Relaxed point defects in SiC (R3m)

Each is one defect in a periodic cell, named by the atoms that it adds and removes. Nearby atoms may have rearranged, and its site needn't be the most stable one. Unless it was free, the lattice is the bulk crystal's, which may come from another functional.

B in place of one Si atom (BC72Si71, charge -1), loosely relaxed in r2SCAN:
144
Lattice="-4.6186 -7.9997 0 4.6186 -7.9997 0 1.5395 0.8889 20.1372" pbc="T T T"
C 1.533 -13.331 1.851
C -0.006 -10.666 1.855
C 3.072 -10.666 1.855
C -1.544 -8.001 1.852
C 1.533 -8.001 1.855
C 4.61 -8.001 1.852
C -0.007 -5.333 1.858
C 3.073 -5.334 1.858
C 1.533 -2.667 1.858
Si -0.01 -12.444 2.485
Si -1.549 -9.778 2.484
Si 1.529 -9.778 2.486
Si -3.089 -7.111 2.48
Si -0.01 -7.112 2.485
Si 3.068 -7.112 2.485
Si -1.551 -4.444 2.485
Si 1.529 -4.445 2.486
Si -0.012 -1.778 2.485
C -0.018 -12.445 4.383
C -1.558 -9.779 4.383
C 1.521 -9.779 4.384
C -3.098 -7.112 4.38
C -0.018 -7.112 4.383
C 3.061 -7.113 4.383
C -1.558 -4.446 4.383
C 1.521 -4.445 4.384
C -0.019 -1.779 4.382
Si 1.526 -13.334 5.01
Si -0.014 -10.667 5.011
Si 3.065 -10.667 5.01
Si -1.554 -8 5.01
Si 1.525 -8.001 5.011
Si 4.604 -8.001 5.01
Si -0.015 -5.334 5.012
Si 3.065 -5.334 5.011
Si 1.525 -2.668 5.011
C 1.531 -13.335 6.9
C -0.009 -10.668 6.899
C 3.07 -10.667 6.898
C -1.549 -8 6.9
C 1.53 -8.001 6.898
C 4.609 -8.001 6.898
C -0.01 -5.335 6.901
C 3.07 -5.335 6.899
C 1.529 -2.667 6.899
Si -0.005 -14.224 7.534
Si -1.545 -11.556 7.531
Si 1.535 -11.556 7.533
Si -3.085 -8.889 7.533
Si -0.005 -8.889 7.533
Si 3.073 -8.89 7.532
Si -1.545 -6.223 7.54
Si 1.534 -6.224 7.533
Si -0.007 -3.557 7.534
C -0.003 -14.223 9.417
C -1.542 -11.556 9.414
C 1.537 -11.555 9.417
C -3.083 -8.889 9.417
C -0.002 -8.889 9.417
C 3.076 -8.889 9.415
C -1.542 -6.223 9.43
C 1.537 -6.224 9.417
C -0.003 -3.555 9.418
Si 0.001 -12.445 10.051
Si -1.539 -9.777 10.051
Si 1.542 -9.777 10.056
Si -3.083 -7.114 10.064
Si 0.005 -7.114 10.064
Si 3.08 -7.114 10.057
Si -1.539 -4.44 10.064
Si 1.54 -4.446 10.05
Si -0.001 -1.777 10.057
C 0.001 -12.444 11.93
C -1.539 -9.778 11.93
C 1.541 -9.777 11.933
C -3.087 -7.116 11.949
C 0.01 -7.116 11.949
C 3.08 -7.112 11.933
C -1.539 -4.434 11.949
C 1.54 -4.445 11.93
C 0 -1.777 11.933
Si 1.545 -13.333 12.572
Si 0.007 -10.665 12.564
Si 3.083 -10.643 12.606
Si -1.534 -7.999 12.572
Si 1.565 -8.012 12.606
Si 4.604 -8.011 12.607
Si 0.005 -5.333 12.573
Si 3.084 -5.336 12.564
Si 1.541 -2.665 12.564
C 0.005 -10.668 14.442
C 3.087 -5.33 14.443
C 1.548 -2.667 14.442
C 1.545 -13.331 14.45
C 3.084 -10.555 14.487
C 1.644 -8.058 14.486
C 4.533 -8.052 14.488
C -1.531 -8.004 14.45
C 0.011 -5.332 14.452
Si 1.569 -11.521 15.073
Si 0.05 -8.889 15.073
B 3.094 -8.889 15.075
Si 1.57 -6.257 15.073
Si 4.611 -6.253 15.073
Si -1.528 -6.222 15.072
Si 3.088 -3.555 15.073
Si -0.009 -3.522 15.073
Si 1.513 -0.887 15.073
C 3.097 -8.888 16.849
C 1.554 -11.554 16.968
C 0.018 -8.89 16.968
C -1.522 -6.221 16.968
C 1.559 -6.22 16.968
C 4.635 -6.219 16.968
C 0.019 -3.554 16.968
C 3.096 -3.555 16.968
C 1.558 -0.89 16.968
Si 3.091 -10.635 17.548
Si 1.579 -8.015 17.548
Si 4.606 -8.014 17.548
Si 1.55 -13.33 17.581
Si 0.014 -10.665 17.585
Si -1.526 -8.003 17.58
Si 0.017 -5.331 17.581
Si 3.092 -5.335 17.585
Si 1.551 -2.665 17.584
C 1.546 -13.332 19.477
C 0.007 -10.666 19.48
C 3.086 -10.658 19.463
C -1.532 -8 19.476
C 1.554 -8.003 19.462
C 4.62 -8.002 19.463
C 0.008 -5.332 19.477
C 3.086 -5.332 19.481
C 1.547 -2.666 19.48
Si 0.003 -12.444 20.101
Si -1.537 -9.777 20.101
Si 1.545 -9.775 20.094
Si -3.08 -7.113 20.091
Si 0.008 -7.114 20.09
Si 3.082 -7.114 20.094
Si -1.537 -4.439 20.09
Si 1.542 -4.444 20.101
Si -0.001 -1.775 20.094

B in place of one Si atom (BC72Si71, charge +1), loosely relaxed in r2SCAN:
144
Lattice="-4.6186 -7.9997 0 4.6186 -7.9997 0 1.5395 0.8889 20.1372" pbc="T T T"
C 1.535 -13.329 1.852
C -0.003 -10.665 1.855
C 3.074 -10.665 1.856
C -1.542 -8 1.852
C 1.536 -8 1.856
C 4.612 -8 1.852
C -0.005 -5.332 1.859
C 3.075 -5.332 1.859
C 1.535 -2.666 1.859
Si -0.007 -12.443 2.492
Si -1.546 -9.777 2.491
Si 1.532 -9.777 2.492
Si -3.086 -7.11 2.486
Si -0.007 -7.111 2.492
Si 3.071 -7.111 2.492
Si -1.547 -4.444 2.493
Si 1.532 -4.444 2.494
Si -0.008 -1.778 2.492
C -0.019 -12.447 4.385
C -1.559 -9.781 4.384
C 1.52 -9.78 4.384
C -3.098 -7.114 4.381
C -0.019 -7.114 4.384
C 3.06 -7.114 4.384
C -1.559 -4.447 4.385
C 1.52 -4.447 4.386
C -0.019 -1.781 4.383
Si 1.524 -13.335 5.01
Si -0.015 -10.668 5.011
Si 3.063 -10.668 5.01
Si -1.555 -8.002 5.01
Si 1.524 -8.003 5.01
Si 4.603 -8.003 5.01
Si -0.016 -5.336 5.012
Si 3.063 -5.336 5.011
Si 1.524 -2.669 5.011
C 1.526 -13.34 6.901
C -0.014 -10.672 6.899
C 3.065 -10.672 6.898
C -1.554 -8.005 6.901
C 1.526 -8.005 6.898
C 4.605 -8.006 6.898
C -0.015 -5.34 6.902
C 3.065 -5.34 6.899
C 1.524 -2.672 6.9
Si -0.011 -14.228 7.525
Si -1.551 -11.561 7.523
Si 1.529 -11.56 7.525
Si -3.091 -8.894 7.525
Si -0.011 -8.894 7.524
Si 3.068 -8.894 7.524
Si -1.551 -6.228 7.532
Si 1.528 -6.228 7.526
Si -0.013 -3.561 7.525
C -0.008 -14.228 9.416
C -1.547 -11.561 9.413
C 1.532 -11.561 9.415
C -3.087 -8.895 9.416
C -0.007 -8.895 9.415
C 3.071 -8.895 9.413
C -1.546 -6.228 9.43
C 1.532 -6.229 9.416
C -0.008 -3.562 9.416
Si -0.005 -12.449 10.037
Si -1.545 -9.783 10.038
Si 1.536 -9.782 10.041
Si -3.091 -7.12 10.049
Si 3.073 -7.119 10.041
Si 1.533 -4.45 10.038
Si -0.009 -1.783 10.04
Si -0.001 -7.12 10.052
Si -1.546 -4.444 10.05
C -0.001 -12.446 11.926
C -1.541 -9.78 11.926
C 1.539 -9.78 11.927
C -3.086 -7.119 11.946
C 0.011 -7.119 11.949
C 3.079 -7.113 11.928
C -1.54 -4.437 11.947
C 1.538 -4.448 11.926
C 0.001 -1.782 11.927
Si 0.001 -10.667 12.549
Si 1.535 -13.334 12.56
Si 3.074 -10.644 12.59
Si -1.54 -8.005 12.562
Si 1.56 -8.017 12.592
Si 4.593 -8.016 12.589
Si 0.001 -5.335 12.564
Si 3.078 -5.337 12.552
Si 1.538 -2.67 12.553
C 1.552 -13.329 14.444
C 0.015 -10.662 14.434
C -1.526 -7.999 14.445
C 0.014 -5.329 14.447
C 3.091 -5.327 14.436
C 1.555 -2.665 14.437
C 3.099 -10.545 14.48
C 1.663 -8.056 14.484
C 4.553 -8.045 14.475
Si 1.554 -11.522 15.082
Si 0.035 -8.89 15.081
B 3.035 -8.902 15.11
Si -1.531 -6.221 15.08
Si 1.561 -6.248 15.083
Si 4.596 -6.246 15.084
Si 3.083 -3.553 15.079
Si -0.007 -3.526 15.082
Si 1.513 -0.896 15.082
C 3.091 -8.882 16.83
C 1.56 -11.546 16.962
C 0.022 -8.883 16.963
C -1.515 -6.215 16.967
C 1.564 -6.209 16.967
C 4.636 -6.213 16.965
C 0.028 -3.549 16.967
C 3.105 -3.548 16.964
C 1.563 -0.887 16.965
Si 1.568 -13.327 17.597
Si 0.028 -10.656 17.601
Si 3.114 -10.636 17.566
Si -1.515 -7.991 17.596
Si 1.587 -7.997 17.568
Si 4.626 -8.006 17.566
Si 0.027 -5.322 17.597
Si 3.104 -5.325 17.603
Si 1.566 -2.659 17.6
C 1.549 -13.327 19.476
C 0.012 -10.661 19.48
C 3.09 -10.653 19.46
C -1.528 -7.997 19.476
C 1.558 -7.999 19.462
C 4.621 -8 19.459
C 0.012 -5.328 19.478
C 3.09 -5.328 19.482
C 1.552 -2.662 19.481
Si 0.009 -12.439 20.114
Si -1.53 -9.773 20.114
Si 1.551 -9.771 20.107
Si -3.072 -7.109 20.104
Si 0.013 -7.108 20.104
Si 3.087 -7.108 20.108
Si -1.528 -4.436 20.104
Si 1.549 -4.44 20.114
Si 0.009 -1.774 20.109

B in place of one Si atom (BC72Si71, atomic moments summing to 0.6 μB), loosely relaxed in r2SCAN:
144
Lattice="-4.6186 -7.9997 0 4.6186 -7.9997 0 1.5395 0.8889 20.1372" pbc="T T T"
C 1.537 -13.328 1.85
C -1.541 -7.999 1.849
C 4.614 -7.999 1.849
C -0.002 -10.665 1.852
C 3.075 -10.665 1.853
C 1.537 -7.999 1.853
C -0.003 -5.331 1.856
C 3.076 -5.331 1.855
C 1.537 -2.665 1.856
Si -0.007 -12.442 2.487
Si -1.545 -9.776 2.486
Si 1.532 -9.776 2.487
Si -3.086 -7.109 2.482
Si -0.007 -7.11 2.486
Si 3.072 -7.11 2.486
Si -1.547 -4.443 2.488
Si 1.533 -4.444 2.489
Si -0.008 -1.777 2.486
C -0.016 -12.444 4.382
C -1.556 -9.778 4.381
C 1.523 -9.778 4.38
C -3.095 -7.112 4.379
C -0.016 -7.112 4.381
C 3.062 -7.113 4.38
C -1.556 -4.445 4.382
C 1.522 -4.445 4.382
C -0.017 -1.779 4.38
Si 1.528 -13.334 5.008
Si -0.012 -10.666 5.008
Si 3.066 -10.666 5.008
Si -1.552 -8 5.008
Si 1.527 -8.001 5.008
Si 4.606 -8.001 5.007
Si -0.013 -5.335 5.009
Si 3.066 -5.334 5.007
Si 1.527 -2.667 5.008
C 1.531 -13.336 6.898
C -0.009 -10.668 6.897
C 3.071 -10.668 6.896
C -1.549 -8 6.898
C 1.531 -8.001 6.896
C 4.61 -8.002 6.895
C -0.01 -5.335 6.899
C 3.07 -5.336 6.895
C 1.529 -2.668 6.897
Si -0.006 -14.224 7.525
Si -1.545 -11.557 7.523
Si 1.535 -11.557 7.525
Si -3.085 -8.89 7.525
Si -0.005 -8.89 7.524
Si 3.074 -8.89 7.525
Si -1.545 -6.224 7.532
Si 1.534 -6.224 7.526
Si -0.006 -3.557 7.527
C -0.003 -14.225 9.414
C -1.542 -11.557 9.41
C 1.537 -11.557 9.413
C -3.083 -8.89 9.413
C -0.002 -8.89 9.412
C 3.077 -8.891 9.412
C -1.542 -6.224 9.427
C 1.536 -6.225 9.415
C -0.004 -3.558 9.415
Si 0.001 -12.446 10.039
Si -1.539 -9.779 10.039
Si 1.541 -9.779 10.043
Si 3.079 -7.114 10.043
Si 1.54 -4.446 10.04
Si -0.001 -1.779 10.043
Si -3.083 -7.116 10.051
Si 0.005 -7.117 10.053
Si -1.54 -4.441 10.052
C 0.001 -12.445 11.925
C -1.538 -9.779 11.925
C 1.542 -9.779 11.926
C -3.085 -7.117 11.944
C 0.012 -7.118 11.947
C 3.08 -7.112 11.927
C -1.538 -4.436 11.946
C 1.541 -4.446 11.926
C 0.002 -1.779 11.927
Si 0.006 -10.666 12.55
Si 1.541 -13.333 12.56
Si 3.081 -10.643 12.591
Si -1.535 -8.002 12.562
Si 1.564 -8.015 12.593
Si 4.6 -8.013 12.59
Si 0.005 -5.334 12.564
Si 3.083 -5.336 12.552
Si 1.542 -2.667 12.553
C 1.551 -13.329 14.444
C 0.012 -10.664 14.433
C -1.527 -8 14.445
C 0.013 -5.33 14.446
C 3.09 -5.329 14.435
C 1.553 -2.666 14.436
C 3.095 -10.55 14.48
C 1.656 -8.057 14.483
C 4.548 -8.048 14.476
Si 1.559 -11.521 15.077
Si 0.042 -8.89 15.076
B 3.053 -8.897 15.097
Si -1.529 -6.222 15.075
Si 1.564 -6.25 15.076
Si 4.602 -6.248 15.077
Si 3.086 -3.554 15.074
Si -0.006 -3.526 15.076
Si 1.516 -0.893 15.076
C 3.093 -8.884 16.833
C 1.559 -11.549 16.962
C 0.021 -8.886 16.962
C -1.517 -6.218 16.965
C 1.562 -6.214 16.964
C 4.635 -6.216 16.962
C 0.025 -3.552 16.965
C 3.101 -3.551 16.963
C 1.561 -0.889 16.964
Si 1.561 -13.33 17.589
Si 0.022 -10.66 17.592
Si 3.106 -10.637 17.557
Si -1.52 -7.996 17.588
Si 1.584 -8.005 17.559
Si 4.618 -8.01 17.557
Si 0.023 -5.327 17.589
Si 3.098 -5.329 17.593
Si 1.559 -2.662 17.592
C 1.55 -13.328 19.473
C 0.012 -10.663 19.477
C 3.09 -10.654 19.458
C -1.528 -7.997 19.474
C 1.558 -8 19.46
C 4.622 -8 19.458
C 0.012 -5.329 19.475
C 3.09 -5.329 19.478
C 1.551 -2.664 19.478
Si 0.007 -12.44 20.106
Si -1.532 -9.775 20.106
Si 1.55 -9.772 20.099
Si -3.075 -7.111 20.096
Si 0.012 -7.11 20.096
Si 3.086 -7.11 20.101
Si -1.531 -4.436 20.097
Si 1.547 -4.441 20.107
Si 0.006 -1.774 20.101
